Relaxed structures from a DFT study of the etch step (*N)SnF3 + H2O(g) → *NH + SnF3(OH)(g) (H2O breaking the last Sn-N back bond; once the site has reacted with 2 HF; Sn in place of the reacting Si atom; the site also has a dative bond to *NH; the site also has a dative bond to *NH2) on β-Si3N4(0001) with 6.0 NH2 and 6.0 NH per nm²

They can include metastable forms, forms that only their symmetry keeps from distorting, and reference structures, such as a clean host or a free molecule. Many lattices were held, and may come from another functional. Learned potentials proposed many of the starting structures, and made any amorphous part.

A slab (3 F, 47 H, 68 N, 1 O, 44 Si and 1 Sn atoms), relaxed in r2SCAN+rVV10 with the first 60 atoms held:
164
Lattice="13.1581 0 0 -6.5791 11.3953 0 0 0 25" pbc="T T F"
H 10.907 0.976 6
H 6.859 1.361 6
H 1.971 1.461 6
H 4.328 4.775 6
H 0.28 5.159 6
H 8.55 5.26 6
H -2.251 8.573 6
H 6.859 8.958 6
H 1.971 9.058 6
H 4.546 1.866 6.36
H -0.657 2.727 6.36
H 9.269 3.005 6.359
H -2.033 5.664 6.36
H 5.922 6.525 6.36
H 2.689 6.803 6.359
H 4.546 9.463 6.36
H -0.657 10.323 6.36
H -3.89 10.602 6.359
N 8.772 0 7.197
Si 10.487 0.212 7.197
Si 7.731 1.379 7.197
Si 1.52 2.207 7.197
N -0.203 2.392 7.197
N 4.609 2.426 7.197
N 8.752 2.779 7.197
N 2.193 3.798 7.197
Si 3.908 4.011 7.197
Si 1.152 5.177 7.197
Si 8.099 6.006 7.197
N -1.97 6.225 7.197
N 6.376 6.191 7.197
N 2.173 6.577 7.197
N -4.386 7.597 7.197
Si -2.672 7.809 7.197
Si 7.731 8.975 7.197
Si 1.52 9.804 7.197
N -0.203 9.989 7.197
N 4.609 10.023 7.197
N -4.406 10.375 7.197
N 4.386 0 8.649
N 10.985 1.02 8.649
N 1.97 1.372 8.649
N 6.783 1.406 8.649
Si 5.059 1.591 8.649
Si -1.152 2.42 8.649
Si 9.251 3.586 8.649
N -2.193 3.799 8.649
N 4.406 4.818 8.649
N 0.203 5.205 8.649
N 8.549 5.171 8.649
Si -1.52 5.389 8.649
Si 5.427 6.218 8.649
Si 2.672 7.384 8.649
N 4.386 7.597 8.649
N -2.173 8.617 8.649
N 1.97 8.969 8.649
N 6.782 9.003 8.649
Si 5.059 9.188 8.649
Si -1.152 10.017 8.649
Si -3.908 11.183 8.649
N 8.783 0.002 10.128
Si 10.501 0.199 10.11
Si 7.742 1.384 10.097
Si 1.496 2.217 10.109
N -0.231 2.401 10.127
N 4.601 2.41 10.089
N 8.754 2.788 10.087
Si 3.918 4.006 10.111
Si 1.156 5.185 10.115
Si 8.075 6.009 10.097
N -1.946 6.234 10.078
N 6.355 6.193 10.089
N 2.179 6.585 10.093
N 8.774 7.587 10.115
Si -2.667 7.807 10.1
Si 7.738 8.964 10.096
Si 1.511 9.806 10.102
N -0.211 9.994 10.088
N 4.631 10.018 10.095
N -4.37 10.349 10.082
N 2.195 3.78 10.157
N 6.808 1.426 11.547
Si -1.257 2.473 11.534
Si 9.203 3.627 11.536
N 8.492 5.181 11.548
Si -1.505 5.423 11.538
N -2.179 8.616 11.544
N 6.805 9.016 11.548
Si -3.832 11.091 11.55
N 4.416 0.023 11.615
H 0.858 0.711 11.622
N 11.009 1.001 11.585
N 1.764 1.206 11.583
Si 5.097 1.612 11.55
N 10.909 3.858 11.562
N 4.397 4.81 11.555
N 0.216 5.193 11.57
Si 5.41 6.204 11.556
Si 2.676 7.409 11.55
N 4.392 7.601 11.626
N 1.952 8.977 11.55
Si 5.089 9.178 11.553
Si -1.151 10.001 11.55
N 4.565 2.478 12.902
N 8.75 2.729 12.914
N 6.415 6.221 12.931
N -2.024 6.279 12.904
N 2.188 6.554 12.935
N -0.158 10.01 12.931
N 4.567 10.037 12.925
N -4.319 10.235 12.916
Si 10.458 0.185 13.044
Si 7.722 1.368 13.02
Si 8.102 6.008 13.019
Si -2.698 7.844 13.034
Si 7.729 8.945 13.027
Si 1.534 9.796 13.024
N -0.48 2.619 13.111
Si 3.903 4.049 13.053
Si 1.164 5.199 13.052
N 8.764 7.582 13.14
N 8.755 0 13.155
N 2.209 3.859 13.268
H -0.552 3.585 13.481
H -2.37 5.651 13.627
H 2.94 6.514 13.625
H 6.044 6.85 13.642
H -0.525 10.641 13.642
H 4.29 1.841 13.651
H 9.353 2.928 13.704
H 4.254 9.402 13.657
Sn 1.466 2.029 13.783
H -1.124 2.103 13.756
H -4.069 10.714 13.776
F 0.431 0.365 14.146
N 6.746 1.325 14.431
N 4.39 4.923 14.44
N 0.095 5.178 14.397
N 8.655 5.176 14.43
N 6.747 8.89 14.436
N 2.093 8.991 14.435
N 10.943 0.966 14.509
H -0.539 5.955 14.515
N -2.172 8.491 14.532
F 3.008 1.028 14.551
H 6.084 2.06 14.633
H 5.363 5.109 14.623
H 1.796 8.045 14.626
H -1.19 8.727 14.59
H 8.174 4.333 14.712
H 6.271 9.755 14.658
H 11.81 0.659 14.94
H -2.717 9.228 14.958
H 10.228 1.158 15.195
H 8.817 5.78 15.226
H 7.256 8.564 15.25
H 7.153 0.937 15.27
H 3.837 4.787 15.283
H 0.53 4.909 15.274
H 2.141 9.548 15.277
F 0.957 2.572 15.644
H 1.893 3.731 16.38
O 2.344 4.559 16.657
H 2.314 4.554 17.617

A slab (3 F, 47 H, 68 N, 1 O, 44 Si and 1 Sn atoms), relaxed in r2SCAN+rVV10 with the first 60 atoms held:
164
Lattice="13.1581 0 0 -6.5791 11.3953 0 0 0 25" pbc="T T F"
H 10.907 0.976 6
H 6.859 1.361 6
H 1.971 1.461 6
H 4.328 4.775 6
H 0.28 5.159 6
H 8.55 5.26 6
H -2.251 8.573 6
H 6.859 8.958 6
H 1.971 9.058 6
H 4.546 1.866 6.36
H -0.657 2.727 6.36
H 9.269 3.005 6.359
H -2.033 5.664 6.36
H 5.922 6.525 6.36
H 2.689 6.803 6.359
H 4.546 9.463 6.36
H -0.657 10.323 6.36
H -3.89 10.602 6.359
N 8.772 0 7.197
Si 10.487 0.212 7.197
Si 7.731 1.379 7.197
Si 1.52 2.207 7.197
N -0.203 2.392 7.197
N 4.609 2.426 7.197
N 8.752 2.779 7.197
N 2.193 3.798 7.197
Si 3.908 4.011 7.197
Si 1.152 5.177 7.197
Si 8.099 6.006 7.197
N -1.97 6.225 7.197
N 6.376 6.191 7.197
N 2.173 6.577 7.197
N -4.386 7.597 7.197
Si -2.672 7.809 7.197
Si 7.731 8.975 7.197
Si 1.52 9.804 7.197
N -0.203 9.989 7.197
N 4.609 10.023 7.197
N -4.406 10.375 7.197
N 4.386 0 8.649
N 10.985 1.02 8.649
N 1.97 1.372 8.649
N 6.783 1.406 8.649
Si 5.059 1.591 8.649
Si -1.152 2.42 8.649
Si 9.251 3.586 8.649
N -2.193 3.799 8.649
N 4.406 4.818 8.649
N 0.203 5.205 8.649
N 8.549 5.171 8.649
Si -1.52 5.389 8.649
Si 5.427 6.218 8.649
Si 2.672 7.384 8.649
N 4.386 7.597 8.649
N -2.173 8.617 8.649
N 1.97 8.969 8.649
N 6.782 9.003 8.649
Si 5.059 9.188 8.649
Si -1.152 10.017 8.649
Si -3.908 11.183 8.649
N 8.778 0.011 10.128
Si 10.499 0.203 10.109
Si 7.736 1.394 10.1
Si 1.513 2.204 10.101
N -0.216 2.399 10.115
N 4.629 2.426 10.084
N 8.766 2.789 10.095
Si 3.918 4.002 10.112
Si 1.161 5.188 10.116
Si 8.081 6.001 10.1
N -1.945 6.218 10.091
N 6.354 6.17 10.095
N 2.174 6.593 10.094
N 8.772 7.583 10.11
Si -2.67 7.8 10.1
Si 7.739 8.971 10.096
Si 1.505 9.817 10.096
N -0.217 9.989 10.092
N 4.623 10.018 10.093
N -4.395 10.367 10.089
N 2.195 3.797 10.184
N 1.995 1.335 11.474
N 6.788 1.431 11.549
Si 5.067 1.58 11.536
N 8.53 5.172 11.55
Si 2.685 7.436 11.526
N -2.188 8.604 11.547
N 1.96 8.993 11.542
N 6.795 8.973 11.538
Si 5.093 9.187 11.547
N 11.008 0.99 11.589
Si -1.172 2.403 11.556
Si 9.242 3.606 11.551
N -2.189 3.802 11.631
N 4.376 4.821 11.579
N 0.228 5.194 11.595
Si -1.51 5.397 11.551
Si 5.414 6.217 11.556
N 4.395 7.608 11.622
Si -1.167 9.994 11.555
Si -3.901 11.16 11.554
N -2.182 11.388 11.638
H 2.382 1.952 12.179
N 4.479 2.458 12.875
N 8.743 2.72 12.924
N 6.419 6.211 12.932
N -2.043 6.267 12.905
N 2.195 6.593 12.91
N -0.164 9.983 12.935
N 4.587 10.044 12.932
N -4.447 10.318 12.924
Si 10.443 0.178 13.04
Si 7.706 1.361 13.016
Si 8.116 6.012 13.012
Si -2.707 7.841 13.03
Si 7.707 8.959 13.021
Si 1.527 9.791 13.022
Si 3.948 4.051 13.068
Si 1.1 5.33 13.09
N 8.754 7.598 13.137
N 2.163 11.39 13.145
N -0.373 2.501 13.177
H -0.546 3.478 13.437
H 4.115 1.823 13.587
N 2.178 3.971 13.585
H -2.384 5.646 13.637
H 6.077 6.879 13.626
H -0.523 10.632 13.635
H 9.351 2.901 13.714
H 2.875 6.665 13.662
H 4.308 9.404 13.673
H -1.13 2.039 13.761
H -4.248 10.831 13.777
F 2.781 1.084 14.366
N 6.71 1.311 14.413
N 8.664 5.188 14.429
N 6.732 8.881 14.442
N 2.085 8.995 14.444
N 10.928 0.955 14.499
H 2.344 4.333 14.541
N 4.494 4.856 14.484
H 5.476 5.088 14.531
N 0.197 5.525 14.514
H -0.543 6.214 14.503
N -2.193 8.503 14.523
H 6.017 2.023 14.59
H -1.228 8.805 14.569
H 8.204 4.331 14.702
H 1.691 8.102 14.709
H 6.274 9.744 14.706
Sn 1.21 2.233 14.753
H -2.783 9.207 14.947
H 11.755 0.64 15.003
H 10.228 1.298 15.138
H -0.006 4.784 15.182
H 8.813 5.788 15.23
H 7.261 8.54 15.238
F 0.406 0.503 15.266
H 7.109 0.945 15.266
H 2.19 9.596 15.251
H 4.163 4.449 15.356
F -0.299 3.099 15.765
O 2.363 3.027 16.195
H 1.79 3.316 16.914

A slab (3 F, 47 H, 68 N, 1 O, 44 Si and 1 Sn atoms), relaxed in r2SCAN+rVV10 with the first 60 atoms held:
164
Lattice="13.1581 0 0 -6.5791 11.3953 0 0 0 25" pbc="T T F"
H 10.907 0.976 6
H 6.859 1.361 6
H 1.971 1.461 6
H 4.328 4.775 6
H 0.28 5.159 6
H 8.55 5.26 6
H -2.251 8.573 6
H 6.859 8.958 6
H 1.971 9.058 6
H 4.546 1.866 6.36
H -0.657 2.727 6.36
H 9.269 3.005 6.359
H -2.033 5.664 6.36
H 5.922 6.525 6.36
H 2.689 6.803 6.359
H 4.546 9.463 6.36
H -0.657 10.323 6.36
H -3.89 10.602 6.359
N 8.772 0 7.197
Si 10.487 0.212 7.197
Si 7.731 1.379 7.197
Si 1.52 2.207 7.197
N -0.203 2.392 7.197
N 4.609 2.426 7.197
N 8.752 2.779 7.197
N 2.193 3.798 7.197
Si 3.908 4.011 7.197
Si 1.152 5.177 7.197
Si 8.099 6.006 7.197
N -1.97 6.225 7.197
N 6.376 6.191 7.197
N 2.173 6.577 7.197
N -4.386 7.597 7.197
Si -2.672 7.809 7.197
Si 7.731 8.975 7.197
Si 1.52 9.804 7.197
N -0.203 9.989 7.197
N 4.609 10.023 7.197
N -4.406 10.375 7.197
N 4.386 0 8.649
N 10.985 1.02 8.649
N 1.97 1.372 8.649
N 6.783 1.406 8.649
Si 5.059 1.591 8.649
Si -1.152 2.42 8.649
Si 9.251 3.586 8.649
N -2.193 3.799 8.649
N 4.406 4.818 8.649
N 0.203 5.205 8.649
N 8.549 5.171 8.649
Si -1.52 5.389 8.649
Si 5.427 6.218 8.649
Si 2.672 7.384 8.649
N 4.386 7.597 8.649
N -2.173 8.617 8.649
N 1.97 8.969 8.649
N 6.782 9.003 8.649
Si 5.059 9.188 8.649
Si -1.152 10.017 8.649
Si -3.908 11.183 8.649
N 8.769 0.012 10.122
Si 10.486 0.198 10.091
Si 7.736 1.403 10.102
Si 1.513 2.212 10.09
N -0.224 2.385 10.112
N 4.629 2.422 10.092
N 8.772 2.795 10.104
N 2.19 3.8 10.15
Si 3.912 4.001 10.107
Si 1.159 5.193 10.119
Si 8.083 5.997 10.106
N -1.946 6.212 10.1
N 6.357 6.167 10.093
N 2.177 6.596 10.088
N 8.772 7.581 10.104
Si -2.671 7.793 10.102
Si 7.743 8.969 10.096
Si 1.5 9.816 10.094
N -0.221 9.986 10.096
N 4.623 10.021 10.092
N -4.386 10.367 10.098
N 2.034 1.35 11.46
Si -1.198 2.408 11.547
Si 2.691 7.435 11.519
N 1.961 8.994 11.537
N 6.804 8.986 11.54
Si 5.103 9.176 11.538
N 10.972 0.999 11.574
N 6.794 1.443 11.559
Si 5.069 1.584 11.55
Si 9.251 3.618 11.566
N 4.376 4.806 11.569
N 0.239 5.214 11.597
N 8.536 5.179 11.564
Si -1.484 5.398 11.566
Si 5.411 6.2 11.55
N 4.402 7.605 11.607
N -2.199 8.603 11.555
Si -1.17 9.983 11.557
Si -3.888 11.17 11.556
N -2.171 11.385 11.65
N -2.176 3.804 11.654
H 2.371 1.995 12.173
H 0.331 1.328 12.845
N 4.497 2.455 12.912
N 8.784 2.71 12.942
H 0.646 2.889 12.936
N 6.417 6.204 12.917
N -2.016 6.259 12.926
N 2.212 6.612 12.904
N -0.175 9.967 12.941
N 4.587 10.046 12.917
Si 10.404 0.152 12.965
Si 7.714 1.375 13.02
N -0.152 2.226 12.984
Si 8.109 6.032 13.034
Si -2.693 7.821 13.043
Si 7.716 8.975 13.03
Si 1.511 9.768 13.019
N -4.477 10.391 12.962
Si 3.892 4.056 13.057
Si 1.146 5.313 13.098
N -4.393 7.62 13.109
N 2.138 11.375 13.134
N 2.173 3.927 13.334
H 2.933 6.627 13.621
H 4.279 1.833 13.684
H 9.39 2.94 13.728
H -2.199 5.622 13.698
H 6.024 6.779 13.659
H 4.35 9.408 13.674
H -0.543 10.595 13.653
H -4.591 10.994 13.774
H 2.013 3.505 14.257
N 6.731 1.34 14.436
N 2.08 8.99 14.449
N 4.432 4.87 14.468
N 8.489 5.287 14.52
N 0.261 5.467 14.527
N -2.205 8.479 14.545
N 6.748 8.905 14.453
N 10.848 0.8 14.581
H 6.159 2.148 14.642
H -0.505 6.107 14.643
H 1.745 8.054 14.642
H -1.234 8.747 14.633
H 8.283 4.32 14.71
H 5.41 5.012 14.67
H 6.465 9.812 14.811
F -2.026 3.513 14.92
F 0.411 0.392 14.999
H 10.058 1.266 15.022
H -2.799 9.19 14.951
Sn -0.652 2.092 15.14
H 9.207 5.644 15.13
H 7.216 8.394 15.193
H 4.468 11.383 15.169
H 7.174 0.992 15.277
H 0.407 4.838 15.306
H 3.864 4.8 15.3
H 2.023 9.562 15.282
O 0.959 3.083 15.802
H 1.141 2.72 16.677
F 11.923 1.662 16.963

A slab (3 F, 47 H, 68 N, 1 O, 44 Si and 1 Sn atoms), relaxed in r2SCAN+rVV10 with the first 60 atoms held:
164
Lattice="13.1581 0 0 -6.5791 11.3953 0 0 0 25" pbc="T T F"
H 10.907 0.976 6
H 6.859 1.361 6
H 1.971 1.461 6
H 4.328 4.775 6
H 0.28 5.159 6
H 8.55 5.26 6
H -2.251 8.573 6
H 6.859 8.958 6
H 1.971 9.058 6
H 4.546 1.866 6.36
H -0.657 2.727 6.36
H 9.269 3.005 6.359
H -2.033 5.664 6.36
H 5.922 6.525 6.36
H 2.689 6.803 6.359
H 4.546 9.463 6.36
H -0.657 10.323 6.36
H -3.89 10.602 6.359
N 8.772 0 7.197
Si 10.487 0.212 7.197
Si 7.731 1.379 7.197
Si 1.52 2.207 7.197
N -0.203 2.392 7.197
N 4.609 2.426 7.197
N 8.752 2.779 7.197
N 2.193 3.798 7.197
Si 3.908 4.011 7.197
Si 1.152 5.177 7.197
Si 8.099 6.006 7.197
N -1.97 6.225 7.197
N 6.376 6.191 7.197
N 2.173 6.577 7.197
N -4.386 7.597 7.197
Si -2.672 7.809 7.197
Si 7.731 8.975 7.197
Si 1.52 9.804 7.197
N -0.203 9.989 7.197
N 4.609 10.023 7.197
N -4.406 10.375 7.197
N 4.386 0 8.649
N 10.985 1.02 8.649
N 1.97 1.372 8.649
N 6.783 1.406 8.649
Si 5.059 1.591 8.649
Si -1.152 2.42 8.649
Si 9.251 3.586 8.649
N -2.193 3.799 8.649
N 4.406 4.818 8.649
N 0.203 5.205 8.649
N 8.549 5.171 8.649
Si -1.52 5.389 8.649
Si 5.427 6.218 8.649
Si 2.672 7.384 8.649
N 4.386 7.597 8.649
N -2.173 8.617 8.649
N 1.97 8.969 8.649
N 6.782 9.003 8.649
Si 5.059 9.188 8.649
Si -1.152 10.017 8.649
Si -3.908 11.183 8.649
N 8.783 0.002 10.128
Si 10.501 0.199 10.111
Si 7.742 1.384 10.097
Si 1.496 2.217 10.109
N -0.231 2.4 10.127
N 4.601 2.41 10.09
N 8.754 2.788 10.087
Si 3.918 4.005 10.111
Si 1.155 5.185 10.115
Si 8.075 6.008 10.097
N -1.945 6.235 10.078
N 6.355 6.193 10.09
N 2.178 6.585 10.093
N 8.774 7.587 10.115
Si -2.667 7.807 10.099
Si 7.738 8.964 10.096
Si 1.511 9.806 10.102
N -0.212 9.994 10.088
N 4.631 10.018 10.096
N -4.37 10.349 10.082
N 2.195 3.78 10.158
N 6.808 1.424 11.548
Si -1.257 2.472 11.535
Si 9.203 3.627 11.537
N 8.492 5.181 11.548
Si -1.505 5.423 11.539
N -2.178 8.616 11.545
N 6.805 9.014 11.548
N 4.416 0.023 11.617
H 0.858 0.712 11.623
N 11.009 1.001 11.586
N 1.765 1.206 11.583
Si 5.098 1.612 11.55
N 10.909 3.857 11.564
N 4.397 4.81 11.555
N 0.216 5.192 11.571
Si 5.41 6.203 11.555
Si 2.676 7.409 11.55
N 4.391 7.6 11.626
N 1.952 8.976 11.551
Si 5.089 9.177 11.553
Si -1.151 10.001 11.551
Si -3.832 11.091 11.55
N 4.569 2.48 12.903
N 8.749 2.729 12.915
N 6.414 6.22 12.931
N -2.025 6.279 12.905
N 2.188 6.553 12.935
N -0.158 10.01 12.932
N 4.569 10.037 12.925
N -4.32 10.235 12.916
Si 10.458 0.184 13.045
Si 7.722 1.368 13.021
Si 8.101 6.008 13.019
Si -2.699 7.845 13.034
Si 7.728 8.944 13.027
Si 1.534 9.796 13.024
N -0.479 2.616 13.111
Si 3.905 4.049 13.054
Si 1.164 5.198 13.052
N 8.763 7.581 13.141
N 8.755 -0.001 13.157
N 2.21 3.858 13.268
H -0.552 3.583 13.482
H -2.375 5.65 13.626
H 2.941 6.514 13.625
H 6.041 6.846 13.643
H -0.523 10.645 13.641
H 4.296 1.843 13.652
H 9.358 2.921 13.702
H 4.266 9.402 13.661
Sn 1.468 2.03 13.785
H -1.123 2.1 13.756
H -4.075 10.718 13.776
F 0.432 0.366 14.155
N 6.747 1.323 14.434
N 4.388 4.922 14.443
N 0.094 5.179 14.396
N 8.656 5.176 14.43
N 6.749 8.894 14.439
N 2.092 8.991 14.436
F 3.01 1.026 14.549
N 10.94 0.965 14.511
H -0.542 5.956 14.504
N -2.172 8.493 14.531
H 6.089 2.059 14.641
H 5.36 5.106 14.636
H 1.795 8.045 14.627
H -1.189 8.732 14.581
H 8.179 4.33 14.708
H 6.288 9.766 14.664
H 11.808 0.662 14.943
H -2.713 9.239 14.947
H 10.224 1.157 15.195
H 8.809 5.78 15.228
H 7.262 8.564 15.248
H 7.15 0.923 15.269
H 3.826 4.79 15.281
H 0.531 4.926 15.277
H 2.144 9.548 15.277
F 0.959 2.572 15.645
H 1.883 3.735 16.382
O 2.327 4.569 16.655
H 2.361 4.536 17.614

A slab (3 F, 47 H, 68 N, 1 O, 44 Si and 1 Sn atoms), relaxed in r2SCAN+rVV10 with the first 60 atoms held:
164
Lattice="13.1581 0 0 -6.5791 11.3953 0 0 0 25" pbc="T T F"
H 10.907 0.976 6
H 6.859 1.361 6
H 1.971 1.461 6
H 4.328 4.775 6
H 0.28 5.159 6
H 8.55 5.26 6
H -2.251 8.573 6
H 6.859 8.958 6
H 1.971 9.058 6
H 4.546 1.866 6.36
H -0.657 2.727 6.36
H 9.269 3.005 6.359
H -2.033 5.664 6.36
H 5.922 6.525 6.36
H 2.689 6.803 6.359
H 4.546 9.463 6.36
H -0.657 10.323 6.36
H -3.89 10.602 6.359
N 8.772 0 7.197
Si 10.487 0.212 7.197
Si 7.731 1.379 7.197
Si 1.52 2.207 7.197
N -0.203 2.392 7.197
N 4.609 2.426 7.197
N 8.752 2.779 7.197
N 2.193 3.798 7.197
Si 3.908 4.011 7.197
Si 1.152 5.177 7.197
Si 8.099 6.006 7.197
N -1.97 6.225 7.197
N 6.376 6.191 7.197
N 2.173 6.577 7.197
N -4.386 7.597 7.197
Si -2.672 7.809 7.197
Si 7.731 8.975 7.197
Si 1.52 9.804 7.197
N -0.203 9.989 7.197
N 4.609 10.023 7.197
N -4.406 10.375 7.197
N 4.386 0 8.649
N 10.985 1.02 8.649
N 1.97 1.372 8.649
N 6.783 1.406 8.649
Si 5.059 1.591 8.649
Si -1.152 2.42 8.649
Si 9.251 3.586 8.649
N -2.193 3.799 8.649
N 4.406 4.818 8.649
N 0.203 5.205 8.649
N 8.549 5.171 8.649
Si -1.52 5.389 8.649
Si 5.427 6.218 8.649
Si 2.672 7.384 8.649
N 4.386 7.597 8.649
N -2.173 8.617 8.649
N 1.97 8.969 8.649
N 6.782 9.003 8.649
Si 5.059 9.188 8.649
Si -1.152 10.017 8.649
Si -3.908 11.183 8.649
N 8.783 0.003 10.12
Si 10.498 0.196 10.106
Si 7.742 1.384 10.096
Si 1.5 2.216 10.111
N -0.228 2.402 10.121
N 4.599 2.409 10.089
N 8.753 2.789 10.086
Si 3.92 4.006 10.114
Si 1.156 5.184 10.117
Si 8.073 6.011 10.096
N -1.944 6.235 10.08
N 6.353 6.195 10.091
N 2.176 6.587 10.097
N 8.775 7.588 10.114
Si -2.667 7.807 10.101
Si 7.739 8.966 10.096
Si 1.511 9.809 10.101
N -0.211 9.991 10.088
N 4.632 10.017 10.095
N -4.369 10.349 10.084
N 2.195 3.782 10.157
N 6.808 1.423 11.545
Si 5.098 1.606 11.547
Si -1.264 2.468 11.514
Si 9.2 3.628 11.535
N 8.492 5.184 11.548
Si -1.505 5.425 11.541
Si 2.672 7.419 11.55
N -2.173 8.608 11.55
N 6.807 9.015 11.549
N 4.419 0.016 11.613
H 0.863 0.724 11.641
N 11.006 1.001 11.577
N 1.771 1.212 11.587
N 10.908 3.858 11.562
N 4.401 4.809 11.559
N 0.216 5.192 11.578
Si 5.407 6.205 11.558
N 4.389 7.603 11.632
N 1.959 8.989 11.551
Si 5.09 9.181 11.555
Si -1.147 9.996 11.553
Si -3.832 11.097 11.552
N 4.566 2.47 12.896
N 8.743 2.735 12.914
N 6.415 6.236 12.933
N -2.016 6.266 12.925
N 2.155 6.582 12.937
N -0.153 9.999 12.934
N 4.576 10.048 12.925
N -4.316 10.242 12.921
Si 10.457 0.192 13.038
Si 7.718 1.37 13.021
Si 8.101 6.014 13.017
Si -2.689 7.84 13.042
Si 7.735 8.949 13.025
Si 1.539 9.799 13.033
N 8.757 0.008 13.145
N -0.475 2.618 13.082
Si 3.916 4.04 13.065
Si 1.175 5.202 13.057
N 8.77 7.584 13.137
N 2.22 3.867 13.253
H -0.573 3.591 13.381
H -2.443 5.637 13.606
H 6.062 6.895 13.628
H 4.327 1.846 13.665
H -1.119 2.121 13.743
H 9.353 2.921 13.702
H 2.829 6.665 13.694
H 4.262 9.414 13.658
H -0.532 10.609 13.657
Sn 1.473 2.056 13.815
H -4.091 10.735 13.782
F 0.436 0.388 14.155
N 6.75 1.33 14.437
N 8.665 5.182 14.426
N 6.753 8.894 14.436
N 10.943 0.986 14.499
N 4.461 4.773 14.499
N 0.23 5.246 14.501
N -2.169 8.487 14.54
N 2.115 9.051 14.46
F 2.993 1.051 14.597
H 5.392 5.146 14.584
H -0.596 5.824 14.564
H -1.178 8.674 14.621
H 6.108 2.075 14.666
H 8.184 4.335 14.701
H 6.275 9.759 14.653
H 1.862 8.135 14.799
H 11.811 0.684 14.932
H -2.684 9.261 14.937
H 0.235 4.433 15.117
H 10.227 1.177 15.184
H 3.804 5.176 15.156
H 8.79 5.791 15.226
H 2.318 9.671 15.231
H 7.137 0.892 15.26
H 7.269 8.58 15.251
F 0.82 2.702 15.581
H 1.507 5.972 15.628
O 2.286 6.378 16.082
H 2.241 6.06 16.988

A slab (3 F, 47 H, 68 N, 1 O, 44 Si and 1 Sn atoms), relaxed in r2SCAN+rVV10 with the first 60 atoms held:
164
Lattice="13.1581 0 0 -6.5791 11.3953 0 0 0 25" pbc="T T F"
H 10.907 0.976 6
H 6.859 1.361 6
H 1.971 1.461 6
H 4.328 4.775 6
H 0.28 5.159 6
H 8.55 5.26 6
H -2.251 8.573 6
H 6.859 8.958 6
H 1.971 9.058 6
H 4.546 1.866 6.36
H -0.657 2.727 6.36
H 9.269 3.005 6.359
H -2.033 5.664 6.36
H 5.922 6.525 6.36
H 2.689 6.803 6.359
H 4.546 9.463 6.36
H -0.657 10.323 6.36
H -3.89 10.602 6.359
N 8.772 0 7.197
Si 10.487 0.212 7.197
Si 7.731 1.379 7.197
Si 1.52 2.207 7.197
N -0.203 2.392 7.197
N 4.609 2.426 7.197
N 8.752 2.779 7.197
N 2.193 3.798 7.197
Si 3.908 4.011 7.197
Si 1.152 5.177 7.197
Si 8.099 6.006 7.197
N -1.97 6.225 7.197
N 6.376 6.191 7.197
N 2.173 6.577 7.197
N -4.386 7.597 7.197
Si -2.672 7.809 7.197
Si 7.731 8.975 7.197
Si 1.52 9.804 7.197
N -0.203 9.989 7.197
N 4.609 10.023 7.197
N -4.406 10.375 7.197
N 4.386 0 8.649
N 10.985 1.02 8.649
N 1.97 1.372 8.649
N 6.783 1.406 8.649
Si 5.059 1.591 8.649
Si -1.152 2.42 8.649
Si 9.251 3.586 8.649
N -2.193 3.799 8.649
N 4.406 4.818 8.649
N 0.203 5.205 8.649
N 8.549 5.171 8.649
Si -1.52 5.389 8.649
Si 5.427 6.218 8.649
Si 2.672 7.384 8.649
N 4.386 7.597 8.649
N -2.173 8.617 8.649
N 1.97 8.969 8.649
N 6.782 9.003 8.649
Si 5.059 9.188 8.649
Si -1.152 10.017 8.649
Si -3.908 11.183 8.649
N 8.784 0.002 10.128
Si 10.501 0.199 10.111
Si 7.742 1.384 10.097
Si 1.496 2.217 10.109
N -0.231 2.401 10.127
N 4.601 2.41 10.089
N 8.754 2.788 10.087
Si 3.918 4.006 10.111
Si 1.155 5.185 10.115
Si 8.075 6.009 10.097
N -1.946 6.235 10.078
N 6.355 6.193 10.089
N 2.179 6.584 10.092
N 8.774 7.587 10.115
Si -2.667 7.807 10.099
Si 7.738 8.964 10.096
Si 1.511 9.806 10.102
N -0.212 9.992 10.088
N 4.631 10.017 10.095
N -4.37 10.349 10.082
N 2.195 3.78 10.158
N 6.808 1.426 11.548
Si -1.257 2.473 11.535
Si 9.203 3.627 11.536
N 8.492 5.181 11.548
Si -1.505 5.423 11.537
Si 2.676 7.409 11.549
N -2.177 8.616 11.544
N 6.805 9.016 11.548
Si -3.832 11.091 11.55
N 4.415 0.023 11.615
H 0.857 0.712 11.623
N 11.01 1.001 11.586
N 1.764 1.206 11.584
Si 5.097 1.613 11.55
N 10.909 3.858 11.563
N 4.397 4.81 11.555
N 0.215 5.193 11.57
Si 5.41 6.204 11.555
N 4.392 7.6 11.625
N 1.95 8.975 11.55
Si 5.088 9.177 11.553
Si -1.151 10.002 11.55
N 4.566 2.479 12.903
N 8.749 2.729 12.914
N 6.414 6.221 12.931
N -2.025 6.279 12.904
N 2.189 6.552 12.933
N -0.158 10.011 12.931
N 4.566 10.036 12.925
N -4.318 10.235 12.916
Si 10.458 0.184 13.044
Si 7.722 1.368 13.02
Si 8.102 6.008 13.02
Si -2.698 7.845 13.034
Si 7.729 8.945 13.027
Si 1.534 9.796 13.024
N -0.481 2.619 13.112
Si 3.903 4.049 13.053
Si 1.164 5.199 13.051
N 8.764 7.582 13.139
N 8.755 -0.001 13.156
N 2.209 3.858 13.268
H -0.552 3.585 13.483
H -2.373 5.651 13.626
H 2.944 6.51 13.621
H 6.045 6.854 13.64
H -0.524 10.644 13.641
H 4.291 1.841 13.651
H 9.353 2.926 13.704
H 4.254 9.401 13.657
Sn 1.466 2.029 13.785
H -1.124 2.103 13.757
H -4.071 10.716 13.776
F 0.429 0.364 14.14
N 6.746 1.324 14.432
N 4.388 4.926 14.439
N 0.095 5.18 14.396
N 8.655 5.176 14.431
N 6.748 8.891 14.437
N 2.09 8.987 14.433
N 10.943 0.965 14.51
H -0.542 5.957 14.504
N -2.171 8.491 14.531
F 3.008 1.028 14.55
H 6.085 2.059 14.635
H 5.36 5.114 14.624
H 1.798 8.037 14.615
H -1.188 8.727 14.587
H 8.174 4.334 14.714
H 6.272 9.755 14.659
H 11.81 0.658 14.94
H -2.714 9.231 14.956
H 10.228 1.154 15.197
H 8.816 5.781 15.227
H 7.257 8.565 15.25
H 7.152 0.934 15.27
H 3.832 4.795 15.281
H 0.539 4.934 15.275
H 2.132 9.536 15.28
F 0.956 2.568 15.645
H 1.871 3.747 16.379
O 2.307 4.588 16.643
H 2.262 4.604 17.602
